Relaxed point defects in BaAl2 (P4/nmm)

Each is one defect in a periodic cell, named by the atoms that it adds and removes. Nearby atoms may have rearranged, and its site needn't be the most stable one. Unless it was free, the lattice is the bulk crystal's, which may come from another functional.

One interstitial H atom (Al8Ba4H, net moment 0.6 μB), relaxed in r2SCAN with the lattice free:
13
Lattice="-4.5817 -4.5817 0.0001 -9.1635 0 0.0001 22.9087 -0.0002 -8.4004" pbc="T T T"
Al 12.646 -3.438 -8.27
Al 17.228 -3.438 -8.343
Al 14.937 -1.147 -8.307
Al 19.519 -1.147 -8.307
Al 10.302 -3.438 -6.8
Al 14.991 -3.438 -6.8
Ba 12.646 -1.254 -5.563
Ba 8.065 -1.039 -5.563
H 3.483 -3.438 -4.106
Ba -3.497 -3.438 -2.65
Ba 1.299 -3.438 -2.65
Al -1.099 -1.2 -1.413
Al -5.681 -1.093 -1.413
